Relaxed point defects in As2O3 (Fd-3m)

Each is one defect in a periodic cell, named by the atoms that it adds and removes. Nearby atoms may have rearranged, and its site needn't be the most stable one. Unless it was free, the lattice is the bulk crystal's, which may come from another functional.

Sn in place of one As atom (As31O48Sn, charge -1), loosely relaxed in r2SCAN+rVV10:
80
Lattice="0 10.9246 0 -10.9246 0 0 0 0 10.9246" pbc="T T T"
As -2.965 5.66 0.217
As -5.264 7.96 0.216
As -8.341 0.262 0.261
As -10.669 2.584 0.254
O -6.85 4.077 0.544
O -1.373 9.552 0.558
O -7.45 1.335 1.333
O -9.593 3.47 1.329
O -0.519 1.426 1.426
O -4.113 4.881 1.37
O -6.044 6.812 1.368
O -2.171 6.817 1.354
O -4.106 8.753 1.352
O -9.497 10.403 1.429
O -1.413 4.1 2.152
O -6.823 9.512 2.153
As -5.252 5.674 2.524
As -2.954 7.971 2.501
As -10.664 0.259 2.587
Sn -8.171 2.756 2.751
As -2.54 2.933 2.932
As -0.218 5.216 2.904
As -7.991 8.387 2.932
As -5.708 10.708 2.907
O -4.098 6.828 3.295
O -9.591 1.336 3.47
O -6.846 0.549 4.076
O -1.413 2.153 4.1
O -10.376 4.078 4.073
O -3.32 4.092 4.089
O -1.364 6.015 4.074
O -6.833 7.607 4.091
O -8.771 9.513 4.1
O -4.908 9.562 4.078
O -4.11 1.368 4.883
O -9.555 6.814 4.882
As -0.215 2.908 5.213
As -2.505 5.237 5.231
As -5.686 8.42 5.234
As -8.016 10.709 5.214
As -2.963 0.216 5.661
As -5.25 2.524 5.673
As -8.4 5.675 5.674
As -10.708 7.961 5.659
O -1.363 4.08 6.007
O -6.844 9.562 6.009
O -6.042 1.367 6.81
O -2.171 1.355 6.818
O -4.097 3.299 6.824
O -9.556 4.882 6.81
O -7.625 6.828 6.827
O -0.572 6.815 6.81
O -9.57 8.753 6.815
O -4.109 10.353 6.815
O -6.832 4.09 7.603
O -1.361 9.561 7.626
As -5.264 0.215 7.959
As -2.953 2.505 7.97
As -10.71 5.661 7.956
As -8.422 7.972 7.969
As -7.99 2.933 8.384
As -5.69 5.233 8.419
As -2.51 8.414 8.413
As -0.208 10.714 8.417
O -4.107 1.355 8.747
O -9.572 6.818 8.746
O -1.371 0.564 9.548
O -6.825 2.151 9.51
O -8.774 4.101 9.507
O -4.909 4.079 9.561
O -6.847 6.015 9.558
O -1.363 7.623 9.561
O -10.359 9.551 9.551
O -3.301 9.562 9.559
O -9.497 1.427 10.402
O -4.11 6.814 10.356
As -5.712 2.908 10.705
As -8.018 5.214 10.703
As -0.211 8.417 10.712
As -2.506 10.715 10.71

Sn in place of one As atom (As31O48Sn, charge +1), loosely relaxed in r2SCAN+rVV10:
80
Lattice="0 10.9246 0 -10.9246 0 0 0 0 10.9246" pbc="T T T"
As -8.034 4.92 0.11
As -10.725 2.46 0.153
As -2.956 5.604 0.366
As -5.386 7.782 0.357
O -1.574 9.526 0.52
O -7.401 0.78 0.776
O -6.897 3.521 0.915
O -0.564 1.353 1.347
O -9.511 3.216 1.26
O -9.631 10.248 1.266
O -2.175 6.854 1.41
O -4.217 8.704 1.412
O -4.03 4.842 1.598
O -6.039 6.667 1.622
Sn -8.083 2.067 2.067
O -6.85 9.407 2.087
O -1.234 4.141 2.22
As -10.724 0.157 2.453
As -2.942 8.037 2.526
As -5.641 10.62 2.549
As -5.115 5.646 2.789
As -2.397 3.008 3.015
As -0.043 5.256 2.986
As -7.985 8.357 3.027
O -9.513 1.26 3.217
O -4.006 6.902 3.446
O -6.899 0.916 3.519
O -8.75 9.682 3.996
O -4.931 9.8 3.957
O -1.239 2.206 4.149
O -10.161 4.104 4.119
O -1.163 6.073 4.141
O -3.129 4.181 4.186
O -6.798 7.764 4.232
O -4.034 1.593 4.834
As -8.036 0.108 4.917
O -9.422 6.932 4.993
As -5.673 8.742 5.239
As -0.049 2.972 5.267
As -2.301 5.317 5.325
As -2.961 0.361 5.599
As -5.117 2.788 5.637
As -10.672 8.022 5.715
As -8.255 5.838 5.837
O -6.825 10.021 5.778
O -1.167 4.131 6.084
O -6.04 1.623 6.661
O -4.193 10.512 6.672
O -2.179 1.403 6.847
O -0.518 6.841 6.842
O -4.007 3.445 6.892
O -9.422 4.994 6.932
O -9.598 8.863 6.902
O -7.577 7.023 7.023
O -1.545 9.518 7.558
As -5.39 0.358 7.777
O -6.793 4.238 7.762
As -2.943 2.524 8.028
As -10.671 5.717 8.023
As -8.497 8.121 8.12
As -0.42 10.687 8.348
As -7.983 3.032 8.353
As -2.683 8.361 8.351
O -4.218 1.411 8.694
As -5.667 5.244 8.742
O -9.598 6.904 8.865
O -6.848 2.096 9.405
O -1.572 0.534 9.509
O -1.547 7.572 9.511
O -10.591 9.536 9.526
O -3.498 9.5 9.486
O -8.745 4.002 9.68
O -4.928 3.96 9.8
O -6.821 5.78 10.022
O -9.63 1.272 10.245
O -4.187 6.676 10.515
As -5.64 2.553 10.621
As -2.726 10.652 10.637
As -0.423 8.36 10.679
As -8.639 10.779 10.774

Sn in place of one As atom (As31O48Sn, atomic moments summing to 0.7 μB), loosely relaxed in r2SCAN+rVV10:
80
Lattice="0 10.9246 0 -10.9246 0 0 0 0 10.9246" pbc="T T T"
As -8.449 0.145 0.146
As -10.739 2.529 0.197
As -2.96 5.638 0.259
As -5.3 7.9 0.253
O -1.441 9.539 0.533
O -6.899 3.954 0.645
O -7.487 1.214 1.216
O -9.616 3.408 1.279
O -0.553 1.403 1.403
O -4.081 4.868 1.448
O -2.163 6.826 1.359
O -4.132 8.736 1.352
O -9.564 10.364 1.381
O -6.035 6.765 1.451
O -6.851 9.492 2.14
O -1.351 4.105 2.169
As -10.739 0.197 2.531
Sn -8.282 2.527 2.529
As -2.939 8 2.488
As -5.196 5.672 2.614
As -5.723 10.71 2.831
As -0.146 5.221 2.909
As -2.502 2.967 2.965
As -7.98 8.361 2.979
O -4.051 6.857 3.34
O -9.618 1.279 3.411
O -6.899 0.64 3.951
O -10.264 4.044 4.04
O -4.924 9.644 4.049
O -1.352 2.168 4.104
O -3.244 4.134 4.132
O -1.257 6.02 4.091
O -8.77 9.546 4.088
O -6.803 7.651 4.151
O -4.081 1.446 4.865
O -9.482 6.845 4.925
As -0.147 2.912 5.216
As -8.026 10.781 5.165
As -2.405 5.269 5.264
As -5.663 8.521 5.254
As -2.961 0.255 5.633
As -5.196 2.615 5.666
As -8.316 5.732 5.736
As -10.677 7.975 5.672
O -1.257 4.095 6.011
O -6.833 9.69 5.973
O -2.166 1.359 6.821
O -6.034 1.452 6.759
O -9.484 4.919 6.847
O -0.534 6.814 6.813
O -9.568 8.786 6.845
O -4.137 10.395 6.757
O -4.05 3.34 6.851
O -7.591 6.902 6.903
O -1.412 9.536 7.597
O -6.8 4.15 7.651
As -5.302 0.252 7.896
As -2.937 2.491 7.996
As -10.677 5.672 7.974
As -8.437 8.032 8.031
As -7.977 2.982 8.364
As -2.558 8.377 8.373
As -0.274 10.699 8.386
As -5.663 5.255 8.521
O -4.135 1.356 8.725
O -9.57 6.848 8.785
O -1.441 0.543 9.53
O -6.85 2.14 9.493
O -8.77 4.091 9.545
O -1.413 7.602 9.534
O -3.363 9.521 9.514
O -10.424 9.552 9.546
O -4.92 4.053 9.643
O -6.831 5.98 9.686
O -9.562 1.381 10.366
O -4.136 6.761 10.399
As -5.725 2.838 10.709
As -0.274 8.393 10.694
As -2.597 10.678 10.67
As -8.02 5.166 10.778

Sn in place of one As atom (As31O48Sn, charge +1), loosely relaxed in HSE06:
80
Lattice="0 10.9246 0 -10.9246 0 0 0 0 10.9246" pbc="T T T"
As -8.03 4.911 0.118
As -10.72 2.456 0.164
As -2.966 5.608 0.364
As -5.38 7.782 0.368
O -1.571 9.533 0.525
O -7.405 0.779 0.775
O -6.908 3.506 0.894
O -0.556 1.352 1.348
O -9.499 3.208 1.256
O -9.626 10.264 1.269
O -2.187 6.849 1.403
O -4.21 8.693 1.409
O -4.038 4.856 1.593
O -6.03 6.672 1.628
Sn -8.088 2.061 2.06
O -6.85 9.417 2.097
O -1.235 4.13 2.205
As -10.722 0.164 2.45
As -2.945 8.028 2.518
As -5.654 10.639 2.554
As -5.115 5.649 2.786
As -2.392 3.008 3.007
As -0.047 5.241 2.967
As -7.982 8.373 3.029
O -9.502 1.257 3.203
O -4.007 6.899 3.434
O -6.909 0.899 3.501
O -4.941 9.815 3.949
O -8.747 9.694 3.99
O -1.238 2.203 4.129
O -10.175 4.094 4.097
O -1.157 6.052 4.122
O -3.114 4.173 4.174
O -6.797 7.79 4.228
As -8.03 0.117 4.902
O -4.039 1.591 4.852
O -9.42 6.922 5.001
As -0.051 2.963 5.241
As -5.678 8.766 5.229
As -2.287 5.303 5.304
As -2.968 0.362 5.604
As -5.117 2.784 5.643
As -10.665 8.008 5.716
As -8.253 5.842 5.844
O -6.833 10.034 5.76
O -1.159 4.118 6.052
O -6.033 1.628 6.669
O -4.193 10.521 6.677
O -2.188 1.403 6.843
O -0.508 6.837 6.839
O -4.008 3.433 6.892
O -9.419 4.999 6.926
O -9.597 8.847 6.896
O -7.583 7.026 7.024
O -1.545 9.524 7.586
As -5.382 0.368 7.778
O -6.796 4.232 7.794
As -2.945 2.519 8.022
As -10.664 5.716 8.011
As -8.501 8.118 8.113
As -7.984 3.031 8.372
As -2.68 8.371 8.366
As -0.427 10.687 8.368
O -4.211 1.409 8.687
As -5.672 5.235 8.765
O -9.595 6.9 8.845
O -6.849 2.103 9.417
O -1.571 0.532 9.527
O -1.546 7.591 9.52
O -10.593 9.543 9.538
O -3.483 9.507 9.501
O -8.742 3.995 9.695
O -4.941 3.951 9.814
O -6.83 5.764 10.033
O -9.626 1.275 10.262
O -4.189 6.681 10.524
As -5.652 2.554 10.639
As -2.72 10.656 10.649
As -0.427 8.374 10.682
As -8.647 10.783 10.778

Sn in place of one As atom (As31O48Sn, atomic moments summing to 0.7 μB), loosely relaxed in HSE06:
80
Lattice="0 10.9246 0 -10.9246 0 0 0 0 10.9246" pbc="T T T"
As -8.412 0.179 0.172
As -10.722 2.538 0.2
As -2.96 5.669 0.237
As -5.264 7.942 0.232
O -1.39 9.552 0.548
O -6.88 4.019 0.591
O -7.482 1.255 1.249
O -9.625 3.431 1.281
O -0.529 1.4 1.391
O -4.093 4.897 1.4
O -6.022 6.803 1.399
O -2.174 6.83 1.363
O -4.11 8.743 1.358
O -9.543 10.391 1.381
O -1.382 4.104 2.175
O -6.829 9.514 2.166
As -10.726 0.205 2.526
Sn -8.349 2.523 2.518
As -2.946 7.988 2.499
As -5.218 5.686 2.554
As -0.198 5.221 2.924
As -5.709 10.708 2.895
As -2.524 2.962 2.962
As -7.97 8.38 2.966
O -4.076 6.845 3.307
O -9.628 1.285 3.418
O -6.883 0.597 4.016
O -1.382 2.176 4.102
O -10.324 4.054 4.054
O -3.275 4.119 4.118
O -1.314 6.011 4.095
O -6.811 7.638 4.124
O -8.756 9.533 4.095
O -4.923 9.605 4.083
O -4.092 1.401 4.899
O -9.527 6.828 4.909
As -0.198 2.923 5.22
As -8.009 10.73 5.2
As -2.459 5.253 5.253
As -5.677 8.467 5.25
As -2.957 0.238 5.669
As -5.217 2.556 5.686
As -8.372 5.708 5.706
As -10.691 7.965 5.672
O -1.314 4.094 6.01
O -6.833 9.621 5.996
O -6.021 1.402 6.804
O -2.173 1.364 6.831
O -4.076 3.309 6.845
O -9.527 4.911 6.827
O -0.546 6.816 6.816
O -9.567 8.757 6.83
O -4.113 10.382 6.803
O -7.618 6.858 6.857
O -6.81 4.127 7.634
O -1.382 9.549 7.624
As -5.265 0.234 7.943
As -2.946 2.498 7.988
As -10.692 5.673 7.965
As -8.429 7.995 7.991
As -7.967 2.968 8.379
As -2.526 8.402 8.402
As -0.242 10.699 8.406
As -5.676 5.249 8.467
O -4.11 1.359 8.745
O -9.566 6.833 8.754
O -6.829 2.165 9.512
O -8.755 4.098 9.53
O -1.383 7.623 9.548
O -3.311 9.544 9.545
O -1.389 0.548 9.55
O -4.92 4.082 9.602
O -6.833 5.998 9.619
O -10.389 9.554 9.552
O -9.541 1.39 10.386
O -4.113 6.802 10.378
As -5.709 2.895 10.703
As -8.009 5.202 10.727
As -0.244 8.41 10.696
As -2.537 10.691 10.691

Sn in place of one As atom (As31O48Sn, charge -1), relaxed in HSE06:
80
Lattice="0 10.9246 0 -10.9246 0 0 0 0 10.9246" pbc="T T T"
As -2.968 5.667 0.218
As -5.258 7.957 0.219
As -8.34 0.264 0.262
As -10.662 2.583 0.261
O -6.846 4.079 0.532
O -1.373 9.55 0.549
O -7.457 1.332 1.329
O -9.594 3.466 1.329
O -0.507 1.423 1.423
O -4.112 4.895 1.367
O -6.03 6.814 1.367
O -2.183 6.819 1.352
O -4.105 8.742 1.353
O -9.5 10.418 1.423
O -1.414 4.101 2.162
O -6.823 9.513 2.162
As -5.247 5.679 2.519
As -2.956 7.968 2.497
As -10.661 0.263 2.584
Sn -8.187 2.739 2.736
As -2.534 2.939 2.938
As -0.225 5.213 2.909
As -7.986 8.393 2.937
As -5.711 10.702 2.911
O -4.097 6.828 3.284
O -9.593 1.332 3.465
O -6.843 0.535 4.078
O -1.412 2.165 4.099
O -10.391 4.081 4.076
O -3.308 4.092 4.09
O -1.365 6.005 4.077
O -6.833 7.619 4.09
O -8.759 9.514 4.1
O -4.919 9.561 4.078
O -4.109 1.367 4.894
O -9.557 6.815 4.893
As -0.223 2.914 5.209
As -2.501 5.232 5.229
As -5.692 8.423 5.228
As -8.01 10.702 5.212
As -2.966 0.219 5.666
As -5.245 2.519 5.677
As -8.405 5.68 5.676
As -10.705 7.958 5.665
O -1.363 4.081 6.002
O -6.843 9.561 6.003
O -6.028 1.367 6.812
O -2.182 1.354 6.818
O -4.096 3.285 6.826
O -9.557 4.896 6.811
O -7.64 6.828 6.826
O -0.562 6.816 6.813
O -9.57 8.742 6.817
O -4.108 10.363 6.814
O -6.832 4.091 7.613
O -1.363 9.561 7.632
As -5.257 0.218 7.956
As -2.956 2.498 7.967
As -10.706 5.667 7.955
As -8.427 7.968 7.967
As -7.985 2.939 8.388
As -5.695 5.23 8.422
As -2.507 8.418 8.415
As -0.215 10.708 8.42
O -4.105 1.353 8.74
O -9.572 6.819 8.739
O -1.372 0.551 9.549
O -6.824 2.163 9.509
O -8.761 4.101 9.508
O -10.372 9.55 9.549
O -4.92 4.08 9.559
O -6.845 6.005 9.558
O -1.365 7.634 9.558
O -3.29 9.561 9.558
O -9.501 1.424 10.416
O -4.11 6.815 10.363
As -5.714 2.913 10.698
As -8.012 5.211 10.698
As -0.217 8.421 10.706
As -2.502 10.708 10.706
